Relaxed point defects in Hf2Sn3O10 (Pmn21)

Each is one defect in a periodic cell, named by the atoms that it adds and removes. Nearby atoms may have rearranged, and its site needn't be the most stable one. Unless it was free, the lattice is the bulk crystal's, which may come from another functional.

Hf in place of one O atom (Hf25O119Sn36, charge +3, atomic moments summing to 0.8 μB), loosely relaxed in r2SCAN:
180
Lattice="0 0 9.5881 9.6245 0 0 0 23.9554 0" pbc="T T T"
Hf 9.622 3.43 0.019
Sn 3.22 8.441 0.038
Sn 6.405 8.436 0.042
Hf 3.209 22.705 0.001
Hf 6.414 22.705 0.001
O 1.604 12.319 0.86
O 4.814 12.277 0.903
O 8.023 12.317 0.861
O 1.603 17.009 0.917
O 4.812 17.008 0.921
O 8.022 17.009 0.918
O 1.601 21.819 0.949
O 4.812 21.81 0.944
O 8.022 21.819 0.949
O 1.632 2.673 0.978
O 4.808 2.676 0.957
O 7.986 2.674 0.978
O 4.811 7.552 1.023
O 8.231 7.645 1.099
O 1.403 7.668 1.076
O 3.212 0.262 1.449
O 6.411 0.263 1.448
O 9.623 0.288 1.427
O 9.616 4.999 1.45
O 3.211 5.103 1.437
O 6.39 5.096 1.429
O 3.192 9.946 1.432
O 6.436 9.94 1.435
O 0 9.975 1.393
O 0 19.402 1.44
O 3.207 19.4 1.441
O 6.417 19.4 1.441
O 0 14.643 1.457
O 3.21 14.638 1.459
O 6.416 14.638 1.459
Hf 1.611 1.137 2.413
Hf 8.011 1.136 2.412
Hf 4.812 1.152 2.414
Sn 1.614 5.827 2.416
Sn 7.99 5.815 2.391
Sn 4.805 6.008 2.426
Sn 4.814 10.827 2.365
Sn 1.67 11.023 2.374
Sn 7.96 11.017 2.374
Sn 1.608 15.589 2.382
Sn 4.813 15.584 2.387
Sn 8.018 15.59 2.383
Hf 1.604 20.317 2.383
Hf 4.812 20.315 2.383
Hf 8.02 20.317 2.383
Hf 0.015 8.386 2.672
O 3.177 6.933 3.334
O 6.455 6.928 3.322
O 0.003 11.746 3.316
O 0.001 16.469 3.334
O 3.208 16.483 3.325
O 6.418 16.484 3.325
O 0 21.238 3.327
O 3.208 21.239 3.326
O 6.416 21.238 3.326
O 3.205 2.108 3.361
O 6.419 2.111 3.359
O 9.623 2.107 3.358
O 3.257 11.745 3.363
O 6.373 11.743 3.362
O 1.576 9.269 3.632
O 8.06 9.264 3.631
O 4.816 9.31 3.795
O 1.616 14.084 3.813
O 8.011 14.084 3.813
O 1.604 18.858 3.844
O 4.813 18.858 3.845
O 8.021 18.858 3.844
O 1.602 23.645 3.845
O 4.812 23.649 3.845
O 8.021 23.645 3.845
O 1.596 4.497 3.916
O 4.812 4.538 3.868
O 8.03 4.509 3.912
O 4.814 14.124 3.854
Hf 0 3.504 4.837
Hf 3.228 3.545 4.825
Hf 6.395 3.547 4.823
Sn 3.232 8.413 4.765
Sn 6.4 8.411 4.758
Sn 3.222 13.241 4.807
Sn 6.406 13.24 4.807
Sn 0.001 13.263 4.779
Sn 0 17.949 4.782
Sn 3.209 17.947 4.783
Sn 6.416 17.947 4.783
Hf -0.001 22.689 4.785
Hf 3.209 22.695 4.782
Hf 6.413 22.694 4.783
Sn -0.001 8.024 5.438
O 4.814 2.648 5.742
O 1.588 12.265 5.673
O 4.814 12.28 5.723
O 8.04 12.265 5.673
O 1.603 17.019 5.706
O 4.813 17.017 5.706
O 8.022 17.019 5.706
O 1.604 21.811 5.74
O 4.811 21.806 5.734
O 8.019 21.811 5.74
O 1.612 2.694 5.793
O 8.01 2.695 5.79
O 4.816 7.504 5.759
O 1.85 7.445 5.924
O 7.774 7.446 5.927
O 6.411 0.249 6.228
O 0 0.264 6.212
O 3.21 0.251 6.228
O 0 5.158 6.22
O 3.189 9.924 6.165
O 6.441 9.923 6.165
O -0.001 19.403 6.236
O 3.207 19.402 6.236
O 6.416 19.402 6.236
O 3.262 5.04 6.313
O 6.363 5.041 6.314
O 0.001 14.658 6.258
O 3.204 14.657 6.264
O 6.422 14.657 6.263
O 0 9.809 6.39
Hf 1.61 1.115 7.184
Hf 4.811 1.128 7.191
Hf 8.013 1.112 7.179
Sn 4.815 10.797 7.15
Sn 1.631 10.889 7.162
Sn 7.997 10.887 7.163
Sn 1.606 15.615 7.176
Sn 4.813 15.61 7.175
Sn 8.02 15.615 7.176
Hf 1.605 20.317 7.186
Hf 4.812 20.318 7.186
Hf 8.02 20.317 7.186
Sn 1.669 5.873 7.256
Sn 7.957 5.873 7.257
Sn 4.813 6.041 7.26
O 0 7.038 7.915
O 3.206 2.095 8.132
O 6.417 2.093 8.13
O 9.622 2.058 8.135
O 0.001 11.725 8.128
O 3.232 11.732 8.107
O 6.398 11.73 8.108
O 0 16.486 8.125
O 3.21 16.498 8.116
O 6.416 16.499 8.115
O 0 21.246 8.127
O 3.208 21.244 8.127
O 6.416 21.244 8.127
O 3.189 6.876 8.297
O 6.438 6.872 8.303
O 4.815 9.306 8.616
O 1.681 9.37 8.599
O 7.948 9.364 8.61
O 1.618 14.116 8.596
O 4.814 14.133 8.617
O 8.008 14.116 8.597
O 1.604 18.857 8.646
O 4.812 18.859 8.648
O 8.021 18.857 8.646
O 1.606 23.647 8.64
O 8.017 23.647 8.638
O 4.812 23.651 8.642
O 1.559 4.492 8.695
O 4.809 4.521 8.668
O 8.059 4.492 8.696
Sn 0.005 8.522 9.276
Sn 3.227 13.243 9.546
Sn 6.4 13.243 9.547
Sn 0.001 13.278 9.527
Hf 3.225 3.535 9.573
Hf 6.392 3.527 9.566
Sn 0 17.945 9.585
Sn 3.21 17.942 9.586
Sn 6.415 17.942 9.586
Hf -0.001 22.707 9.586

Hf in place of one O atom (Hf25O119Sn36, charge +1, atomic moments summing to 0.8 μB), loosely relaxed in r2SCAN:
180
Lattice="0 0 9.5881 9.6245 0 0 0 23.9554 0" pbc="T T T"
Hf 0.001 3.468 0.036
Hf 3.221 3.572 0.009
Hf 6.406 3.572 0.01
Sn 3.208 8.438 0.028
Sn 6.417 8.439 0.027
Hf 0 22.707 0.007
Hf 3.211 22.707 0.009
Hf 6.414 22.707 0.009
O 1.601 12.323 0.87
O 4.812 12.302 0.904
O 8.022 12.323 0.87
O 1.603 17.013 0.912
O 4.812 17.01 0.914
O 8.021 17.013 0.912
O 4.812 21.79 0.944
O 1.643 2.622 0.952
O 7.983 2.623 0.953
O 4.813 2.68 0.975
O 4.813 7.55 1.007
O 1.422 7.712 0.957
O 8.202 7.719 0.954
O 1.603 21.799 0.95
O 8.022 21.799 0.95
O 0.001 0.252 1.448
O 0 9.973 1.403
O 3.214 9.979 1.383
O 6.409 9.978 1.385
O -0.001 14.653 1.448
O 3.207 14.65 1.446
O 6.416 14.65 1.446
O 0 19.394 1.448
O 3.207 19.392 1.449
O 6.417 19.392 1.448
O 3.218 0.237 1.463
O 6.408 0.237 1.462
O 0.003 4.882 1.469
O 3.189 5.092 1.475
O 6.438 5.092 1.476
Hf 1.612 1.147 2.412
Hf 8.014 1.147 2.412
Hf 4.813 1.165 2.416
Sn 4.813 6.001 2.427
Sn 4.812 10.83 2.362
Sn 1.655 10.966 2.361
Sn 7.969 10.968 2.361
Sn 1.607 15.587 2.373
Sn 4.812 15.578 2.375
Sn 8.017 15.587 2.373
Hf 1.605 20.319 2.391
Hf 4.812 20.317 2.392
Hf 8.02 20.319 2.391
Sn 1.581 5.862 2.491
Sn 8.045 5.861 2.495
Hf 9.622 8.288 2.645
O -0.001 11.779 3.295
O 3.241 11.775 3.325
O 6.382 11.775 3.326
O 0 16.489 3.316
O 3.208 16.5 3.308
O 6.416 16.5 3.308
O 0 21.235 3.332
O 3.209 21.237 3.332
O 6.416 21.237 3.332
O 0.001 2.073 3.372
O 3.206 2.08 3.373
O 6.42 2.079 3.373
O 3.256 6.906 3.393
O 6.368 6.906 3.395
O 1.615 9.276 3.58
O 8.008 9.276 3.581
O 4.813 9.346 3.807
O 1.617 14.124 3.825
O 8.007 14.123 3.825
O 1.606 23.634 3.849
O 8.02 23.635 3.849
O 1.601 4.43 3.935
O 8.025 4.427 3.935
O 4.813 4.482 3.864
O 4.812 14.146 3.852
O 1.604 18.86 3.853
O 4.812 18.86 3.855
O 8.02 18.86 3.853
O 4.813 23.644 3.853
Hf 3.228 3.549 4.833
Hf 6.398 3.548 4.835
Sn 3.225 8.418 4.757
Sn 6.399 8.417 4.759
Sn 3.22 13.234 4.791
Sn 6.404 13.234 4.791
Sn -0.001 13.259 4.757
Sn 0 17.942 4.784
Sn 3.209 17.94 4.784
Sn 6.415 17.94 4.784
Hf 0.001 22.706 4.793
Hf 3.211 22.712 4.794
Hf 6.415 22.712 4.794
Hf 0.001 3.491 4.862
Sn 0.001 8.04 5.369
O 1.586 12.293 5.668
O 4.812 12.3 5.715
O 8.037 12.294 5.668
O 1.603 17.015 5.705
O 4.812 17.013 5.705
O 8.021 17.015 5.705
O 1.605 21.8 5.736
O 4.813 21.794 5.731
O 8.02 21.8 5.736
O 4.812 2.621 5.76
O 1.62 2.653 5.809
O 8.007 2.653 5.81
O 4.811 7.55 5.806
O 1.864 7.495 5.988
O 7.761 7.492 5.985
O 3.192 9.965 6.133
O 6.431 9.964 6.133
O 0.001 0.24 6.234
O 0.001 5.135 6.229
O -0.001 14.663 6.247
O 0 19.394 6.24
O 3.207 19.393 6.24
O 6.417 19.393 6.24
O 3.214 0.229 6.255
O 6.411 0.23 6.255
O 3.259 5.036 6.313
O 6.367 5.035 6.314
O -0.001 9.844 6.347
O 3.204 14.662 6.253
O 6.419 14.663 6.253
Sn 4.812 10.796 7.14
Sn 1.625 10.887 7.135
Sn 7.999 10.887 7.135
Hf 1.611 1.128 7.21
Hf 4.813 1.149 7.218
Hf 8.015 1.128 7.21
Sn 1.604 15.601 7.173
Sn 4.812 15.597 7.172
Sn 8.019 15.601 7.172
Hf 1.605 20.321 7.183
Hf 4.812 20.32 7.183
Hf 8.02 20.321 7.183
Sn 1.664 5.901 7.263
Sn 7.962 5.902 7.263
Sn 4.813 6.052 7.253
O 0.001 7.011 7.951
O 0.001 2.028 8.15
O 0 11.754 8.103
O 3.229 11.759 8.08
O 6.395 11.759 8.079
O 0 16.5 8.111
O 3.208 16.509 8.103
O 6.416 16.509 8.103
O 0 21.239 8.127
O 3.209 21.239 8.127
O 6.416 21.239 8.127
O 3.213 2.084 8.16
O 6.414 2.084 8.16
O 3.202 6.851 8.31
O 6.423 6.852 8.309
O 4.812 9.304 8.591
O 1.685 9.403 8.559
O 7.939 9.403 8.555
O 1.614 14.133 8.611
O 4.812 14.146 8.625
O 8.009 14.133 8.61
O 1.604 18.863 8.649
O 8.02 18.863 8.649
O 1.573 4.469 8.669
O 4.813 4.517 8.675
O 8.054 4.47 8.67
O 4.812 18.864 8.65
O 1.608 23.627 8.654
O 4.813 23.635 8.656
O 8.017 23.627 8.654
Sn -0.001 8.561 9.253
Sn 3.222 13.227 9.544
Sn 6.402 13.227 9.544
Sn 0 13.259 9.531
Sn 0 17.945 9.582
Sn 3.21 17.942 9.583
Sn 6.415 17.942 9.583

Hf in place of one O atom (Hf25O119Sn36, charge +5, atomic moments summing to 0.6 μB), loosely relaxed in r2SCAN:
180
Lattice="0 0 9.5881 9.6245 0 0 0 23.9554 0" pbc="T T T"
Hf 6.396 3.522 0.014
Sn 6.403 8.399 0.039
Sn 3.205 17.927 0.013
Sn 6.408 17.926 0.014
Sn 9.613 17.927 0.013
Hf 3.194 22.69 0.006
Hf 6.402 22.698 0.007
Hf 9.608 22.691 0.004
Sn 6.412 13.186 0.075
O 1.583 7.365 0.689
O 4.759 2.663 0.872
O 8.038 2.692 0.89
O 4.714 7.507 0.896
O 4.773 12.181 0.945
O 8.06 12.171 0.927
O 1.6 12.273 0.856
O 1.597 17 0.942
O 4.807 16.996 0.948
O 8.011 16.997 0.949
O 8.062 7.512 0.958
O 1.589 21.831 0.967
O 4.796 21.836 0.968
O 8.008 21.835 0.967
O 1.573 2.954 1.083
O 3.338 5.079 1.342
O 0.006 0.334 1.399
O 3.164 0.331 1.402
O 6.401 0.308 1.42
O 9.465 5.129 1.354
O 3.199 19.396 1.441
O 6.405 19.399 1.441
O 9.612 19.395 1.442
O 6.348 5.091 1.451
O 3.204 14.615 1.518
O 6.415 14.587 1.543
O 9.617 14.615 1.518
O 3.053 9.677 1.642
O 6.401 9.798 1.558
O 0.221 9.654 1.678
Sn 1.59 4.746 2.104
Hf 1.586 1.106 2.441
Hf 4.791 1.164 2.38
Hf 8.006 1.165 2.381
Sn 4.777 6.05 2.415
Sn 7.911 5.992 2.363
Hf 1.852 8.249 2.409
Sn 8.017 10.776 2.416
Sn 1.598 15.586 2.414
Sn 4.809 15.58 2.424
Sn 8.014 15.584 2.427
Hf 1.594 20.284 2.386
Hf 4.803 20.288 2.389
Hf 8.008 20.288 2.389
Sn 4.837 10.815 2.464
Sn 1.574 11.203 2.493
O 3.174 2.185 3.309
O 6.398 2.194 3.263
O 9.62 2.18 3.317
O 6.376 7.019 3.295
O 3.161 7.109 3.325
O 6.41 16.482 3.349
O 3.194 21.23 3.322
O 6.405 21.232 3.32
O 9.616 21.23 3.323
O 3.256 11.75 3.373
O 6.438 11.695 3.373
O 9.537 11.746 3.397
O 0.002 16.463 3.367
O 3.197 16.456 3.37
O 1.594 14.019 3.815
O 1.589 23.664 3.844
O 4.79 23.669 3.811
O 8.011 23.67 3.812
O 4.728 4.607 3.875
O 8.073 4.617 3.866
O 8.063 9.309 3.876
O 4.813 14.103 3.878
O 8.015 14.12 3.892
O 1.597 18.847 3.861
O 4.804 18.849 3.863
O 8.012 18.849 3.863
O 1.571 4.563 4.011
O 4.762 9.365 3.951
O 1.622 9.455 4.028
Hf 6.391 3.625 4.724
Hf 6.401 22.686 4.745
Sn 6.418 8.458 4.8
Sn 6.418 13.218 4.808
Sn 3.219 13.268 4.846
Sn 3.203 17.934 4.814
Sn 6.408 17.929 4.815
Sn 9.616 17.935 4.814
Hf 3.208 22.655 4.771
Hf 9.595 22.655 4.771
Hf 3.231 3.495 4.89
Hf 9.567 3.484 4.898
Sn 9.599 13.264 4.857
Sn 9.582 8.498 5.018
Sn 3.283 8.429 5.077
O 4.858 2.68 5.729
O 7.933 2.673 5.72
O 1.592 7.439 5.694
O 4.881 7.439 5.743
O 7.993 7.438 5.691
O 1.604 12.245 5.692
O 4.805 12.253 5.71
O 8.019 12.265 5.74
O 1.597 17.013 5.746
O 4.804 17.004 5.743
O 8.016 17.004 5.742
O 4.808 21.812 5.724
O 7.995 21.813 5.726
O 1.587 2.643 5.759
O 1.59 21.838 5.751
O 6.395 0.237 6.212
O 3.226 0.259 6.177
O 9.573 0.259 6.176
O 6.421 5.095 6.221
O 3.196 19.414 6.243
O 6.406 19.403 6.249
O 9.615 19.415 6.243
O 3.204 5.037 6.292
O 9.595 5.027 6.308
O 6.432 9.885 6.295
O 0.004 14.64 6.327
O 3.198 14.64 6.321
O 6.41 14.622 6.299
O 0.001 9.901 6.412
O 3.205 9.869 6.443
Hf 1.588 1.013 7.107
Hf 4.822 1.095 7.172
Hf 7.973 1.092 7.165
Sn 1.582 5.951 7.168
Sn 4.843 5.965 7.173
Sn 7.987 6.005 7.181
Sn 4.843 10.896 7.212
Sn 8 10.89 7.24
Sn 1.6 15.615 7.227
Sn 4.82 15.582 7.216
Sn 8.004 15.583 7.215
Hf 1.594 20.307 7.201
Hf 4.804 20.306 7.196
Hf 8.007 20.307 7.197
Sn 1.604 10.951 7.256
O 3.21 6.984 7.955
O 9.604 7.003 8.008
O 0.007 2.074 8.061
O 3.158 2.067 8.062
O 6.402 2.094 8.124
O 6.408 6.956 8.147
O 6.412 16.491 8.137
O 3.2 21.251 8.135
O 6.405 21.254 8.134
O 9.611 21.251 8.135
O 3.231 11.778 8.158
O 6.415 11.763 8.168
O 9.609 11.782 8.164
O 3.216 16.476 8.153
O 9.607 16.473 8.158
O 4.827 4.518 8.6
O 7.962 4.543 8.616
O 1.588 23.635 8.618
O 4.794 23.658 8.637
O 8.009 23.656 8.633
O 1.586 4.569 8.674
O 1.597 9.419 8.674
O 4.867 9.422 8.681
O 7.981 9.414 8.726
O 1.604 14.126 8.662
O 4.843 14.117 8.699
O 7.98 14.114 8.695
O 1.596 18.847 8.655
O 4.805 18.855 8.661
O 8.011 18.855 8.661
Sn 3.254 8.438 9.31
Hf 3.272 3.519 9.374
Hf 9.519 3.527 9.363
Sn 9.583 8.437 9.439
Sn 3.227 13.272 9.585
Sn 9.6 13.281 9.581

Sn in place of one O atom (Hf24O119Sn37, charge +2), loosely relaxed in r2SCAN:
180
Lattice="0 0 9.5881 9.6245 0 0 0 23.9554 0" pbc="T T T"
Hf 9.623 3.447 0.024
Sn 3.223 13.231 0.007
Sn 6.403 13.229 0.009
Sn 0 13.277 0.003
Sn 3.208 17.928 0.002
Sn 6.415 17.928 0.002
Sn 9.623 17.929 0.003
O 4.809 2.629 0.917
O 1.628 2.651 0.95
O 1.574 7.464 0.851
O 8.068 7.467 0.887
O 1.592 12.272 0.898
O 4.812 12.291 0.939
O 8.034 12.27 0.9
O 1.603 17.006 0.933
O 4.811 17.003 0.932
O 8.019 17.006 0.934
O 1.601 21.819 0.93
O 4.811 21.813 0.927
O 8.022 21.819 0.93
O 7.991 2.654 0.951
O 4.813 7.527 0.969
O -0.001 0.278 1.423
O 3.208 0.252 1.442
O 6.415 0.252 1.442
O 3.252 5.049 1.433
O 6.35 5.041 1.422
O 3.211 9.926 1.408
O 6.416 9.927 1.407
O -0.001 19.397 1.439
O 3.207 19.397 1.438
O 6.416 19.397 1.438
O 9.618 5.021 1.462
O 3.203 14.64 1.49
O 6.421 14.64 1.49
O -0.001 14.653 1.492
O 0.007 9.707 1.625
Sn 1.654 5.911 2.292
Sn 7.951 5.882 2.276
Hf 1.609 1.141 2.403
Hf 4.812 1.148 2.401
Hf 8.016 1.142 2.403
Sn 4.807 6.035 2.403
Sn 4.813 10.809 2.371
Sn 1.665 10.919 2.393
Sn 7.964 10.915 2.395
Sn 1.606 15.586 2.411
Sn 4.812 15.576 2.405
Sn 8.017 15.586 2.412
Hf 1.604 20.316 2.375
Hf 4.812 20.315 2.375
Hf 8.02 20.316 2.375
Sn 0.013 8.207 3.217
O 0 2.127 3.324
O 3.204 2.118 3.322
O 6.42 2.118 3.323
O 6.452 6.945 3.28
O 3.184 6.955 3.289
O 0.001 11.732 3.308
O 3.249 11.76 3.337
O 6.378 11.758 3.338
O -0.001 16.488 3.339
O 3.209 16.494 3.332
O 6.414 16.494 3.332
O -0.001 21.242 3.316
O 3.208 21.242 3.315
O 6.416 21.242 3.314
O 1.708 9.341 3.715
O 7.927 9.329 3.705
O 4.816 9.334 3.836
O 1.606 14.1 3.85
O 8.018 14.1 3.85
O 1.602 23.644 3.838
O 4.812 23.646 3.838
O 8.022 23.645 3.839
O 1.588 4.592 3.863
O 4.814 4.563 3.851
O 8.038 4.595 3.861
O 4.813 14.136 3.878
O 1.604 18.865 3.852
O 4.812 18.867 3.853
O 8.019 18.865 3.852
Hf 0.002 3.575 4.776
Hf 3.22 3.581 4.768
Hf 6.402 3.576 4.772
Sn 3.232 8.421 4.783
Sn 6.399 8.419 4.776
Sn -0.001 13.217 4.791
Sn 3.218 13.221 4.803
Sn 6.407 13.22 4.804
Sn -0.001 17.944 4.794
Sn 3.209 17.941 4.794
Sn 6.415 17.941 4.794
Hf 0 22.689 4.781
Hf 3.208 22.693 4.778
Hf 6.415 22.692 4.777
O 4.812 2.638 5.672
O 1.601 2.695 5.718
O 8.023 2.695 5.717
O 4.817 7.468 5.718
O 1.603 12.281 5.713
O 4.813 12.271 5.725
O 8.022 12.28 5.714
O 1.602 17.015 5.719
O 4.812 17.015 5.721
O 8.021 17.015 5.72
O 1.604 21.801 5.731
O 4.811 21.802 5.729
O 8.019 21.802 5.731
O 1.893 7.355 5.89
O 7.721 7.356 5.901
Sn 9.618 8.108 5.874
O 0.001 0.26 6.203
O 3.206 0.252 6.212
O 6.416 0.252 6.21
O 3.174 9.909 6.242
O 6.455 9.909 6.24
O 3.207 19.4 6.241
O 6.416 19.4 6.241
O 9.623 19.401 6.242
O 3.269 4.97 6.315
O 6.357 4.967 6.319
O 0 5.099 6.277
O -0.001 14.641 6.272
O 3.207 14.645 6.273
O 6.417 14.645 6.273
O 0 10 6.437
Hf 8.017 1.143 7.146
Hf 1.608 1.148 7.15
Hf 4.81 1.153 7.152
Sn 4.814 6.015 7.22
Sn 4.814 10.793 7.155
Sn 1.637 10.936 7.25
Sn 1.605 15.587 7.186
Sn 4.812 15.586 7.189
Sn 8.019 15.586 7.186
Hf 1.604 20.313 7.189
Hf 4.812 20.313 7.189
Hf 8.019 20.313 7.189
Sn 7.932 5.848 7.253
Sn 1.694 5.852 7.251
Sn 7.989 10.933 7.252
O 0.001 7.121 7.856
O 3.203 2.11 8.091
O 6.421 2.107 8.087
O 9.622 2.091 8.107
O 3.256 11.754 8.144
O 6.372 11.752 8.146
O -0.001 16.483 8.127
O 3.207 16.499 8.115
O 6.417 16.499 8.114
O 3.207 21.248 8.119
O 6.416 21.247 8.12
O -0.001 21.251 8.118
O 3.228 6.868 8.223
O 6.403 6.861 8.238
O 0 11.804 8.176
O 4.817 9.306 8.6
O 1.605 23.665 8.618
O 4.812 23.667 8.621
O 8.018 23.664 8.616
O 1.563 4.51 8.717
O 4.809 4.497 8.652
O 8.057 4.508 8.719
O 1.615 9.385 8.655
O 8.015 9.375 8.662
O 1.621 14.129 8.654
O 4.813 14.146 8.666
O 8.002 14.129 8.656
O 1.602 18.856 8.653
O 4.812 18.859 8.655
O 8.021 18.856 8.653
Sn 0.007 8.444 9.488
Hf 3.232 3.533 9.564
Hf 6.386 3.523 9.555
Sn 3.224 8.425 9.577
Sn 6.407 8.421 9.586
Hf -0.001 22.722 9.568
Hf 3.208 22.721 9.57
Hf 6.415 22.72 9.57

Sn in place of one O atom (Hf24O119Sn37, charge +4), loosely relaxed in r2SCAN:
180
Lattice="0 0 9.5881 9.6245 0 0 0 23.9554 0" pbc="T T T"
Sn 3.219 8.429 0.02
Sn 6.405 8.43 0.02
Sn 3.224 13.241 0.021
Sn 6.398 13.241 0.021
Sn 9.623 13.288 0.014
Sn -0.001 17.94 0.008
Sn 3.209 17.938 0.007
Sn 6.414 17.938 0.007
O 4.813 2.647 0.898
O 1.599 12.261 0.908
O 8.023 12.261 0.908
O 1.603 17.008 0.941
O 4.811 17.006 0.941
O 8.019 17.008 0.941
O 4.813 21.822 0.949
O 1.622 2.714 0.963
O 8.004 2.715 0.964
O 1.458 7.525 0.978
O 4.812 7.514 0.966
O 8.167 7.525 0.98
O 4.811 12.245 0.956
O 1.602 21.824 0.95
O 8.023 21.824 0.95
O 0.001 0.308 1.407
O 3.206 0.283 1.427
O 6.42 0.283 1.427
O 3.309 5.063 1.381
O 6.315 5.063 1.38
O 0 19.4 1.443
O 3.207 19.401 1.442
O 6.417 19.401 1.442
O 0.001 5.066 1.482
O 3.159 9.843 1.536
O 6.464 9.844 1.536
O 9.623 9.803 1.506
O 3.204 14.629 1.509
O 6.418 14.629 1.509
O 9.623 14.643 1.511
Sn 1.717 5.749 2.3
Sn 7.907 5.747 2.299
Hf 1.61 1.145 2.398
Hf 4.813 1.15 2.394
Hf 8.017 1.145 2.398
Sn 4.812 6.028 2.42
Sn 4.811 10.801 2.403
Sn 1.641 10.953 2.429
Sn 7.982 10.954 2.43
Sn 1.607 15.601 2.419
Sn 4.811 15.589 2.414
Sn 8.015 15.601 2.419
Hf 1.604 20.307 2.386
Hf 4.812 20.306 2.386
Hf 8.02 20.307 2.386
Sn 9.623 8.106 2.623
O 0.001 2.12 3.338
O 3.212 2.138 3.328
O 6.416 2.138 3.328
O 3.143 6.954 3.268
O 6.483 6.955 3.264
O -0.001 11.731 3.347
O 0 21.236 3.324
O 3.208 21.234 3.323
O 6.417 21.235 3.323
O 3.232 11.69 3.407
O 6.39 11.69 3.408
O 3.21 16.478 3.357
O 6.413 16.477 3.357
O 9.623 16.469 3.366
O 1.436 9.241 3.846
O 8.189 9.241 3.847
O 4.812 9.292 3.838
O 1.612 14.081 3.844
O 8.011 14.08 3.844
O 1.605 23.655 3.828
O 4.813 23.653 3.825
O 8.021 23.654 3.828
O 1.584 4.553 3.883
O 4.814 4.576 3.863
O 8.043 4.553 3.884
O 4.811 14.099 3.864
O 1.604 18.853 3.856
O 4.812 18.855 3.858
O 8.02 18.853 3.856
Hf 0.001 3.503 4.824
Hf 6.398 3.549 4.803
Hf 3.229 3.55 4.802
Sn 3.215 8.391 4.78
Sn 6.409 8.391 4.78
Sn 3.218 13.236 4.82
Sn 6.404 13.236 4.82
Sn 9.623 13.264 4.809
Sn -0.001 17.948 4.808
Sn 3.209 17.945 4.808
Sn 6.414 17.945 4.808
Hf 0 22.685 4.769
Hf 3.21 22.685 4.767
Hf 6.415 22.685 4.767
Sn -0.001 8.416 5.39
O 1.621 2.691 5.747
O 4.813 2.675 5.726
O 8.006 2.69 5.746
O 1.658 7.387 5.716
O 7.966 7.388 5.718
O 4.813 7.467 5.718
O 4.811 12.248 5.726
O 1.593 12.27 5.709
O 8.03 12.269 5.709
O 1.603 17.014 5.735
O 4.812 17.012 5.736
O 8.02 17.014 5.735
O 1.604 21.819 5.736
O 4.812 21.815 5.732
O 8.021 21.82 5.736
O 0.001 0.272 6.19
O 3.212 0.256 6.201
O 6.414 0.256 6.201
O 3.153 9.871 6.237
O 6.469 9.871 6.236
O -0.001 19.41 6.245
O 3.207 19.41 6.244
O 6.417 19.41 6.244
O 0.001 5.06 6.269
O 3.235 5.08 6.266
O 6.391 5.079 6.267
O 3.207 14.635 6.296
O 6.415 14.635 6.296
O 9.623 14.644 6.296
O 0 9.98 6.502
Hf 1.61 1.1 7.155
Hf 4.813 1.107 7.163
Hf 8.017 1.099 7.155
Sn 1.635 5.895 7.21
Sn 7.99 5.895 7.211
Sn 4.813 6.018 7.23
Sn 4.811 10.781 7.152
Sn 1.606 15.601 7.206
Sn 4.811 15.594 7.207
Sn 8.016 15.601 7.206
Hf 1.605 20.32 7.192
Hf 4.812 20.319 7.191
Hf 8.02 20.32 7.192
Sn 1.653 10.977 7.261
Sn 7.97 10.976 7.261
O 0.001 7.062 7.89
O 0.001 2.084 8.109
O 3.202 2.092 8.089
O 6.425 2.092 8.088
O 3.208 16.483 8.14
O 6.415 16.484 8.14
O 3.208 21.248 8.131
O 6.416 21.248 8.131
O 0 21.25 8.13
O 3.175 6.953 8.167
O 6.451 6.952 8.17
O 3.272 11.746 8.155
O 6.351 11.745 8.156
O 9.623 11.776 8.2
O -0.001 16.467 8.155
O 4.813 4.516 8.619
O 1.62 14.102 8.649
O 8.002 14.102 8.649
O 1.603 18.851 8.65
O 1.606 23.652 8.622
O 4.813 23.657 8.628
O 8.02 23.651 8.622
O 1.578 4.546 8.701
O 8.049 4.546 8.702
O 4.812 9.345 8.662
O 1.662 9.409 8.658
O 7.962 9.408 8.657
O 4.811 14.133 8.683
O 4.812 18.855 8.652
O 8.021 18.851 8.65
Sn 0 8.495 9.279
Hf 3.231 3.499 9.522
Hf 6.395 3.499 9.522
Hf 0.001 3.456 9.555
Hf 0.001 22.706 9.584
Hf 3.209 22.704 9.587
Hf 6.417 22.704 9.587
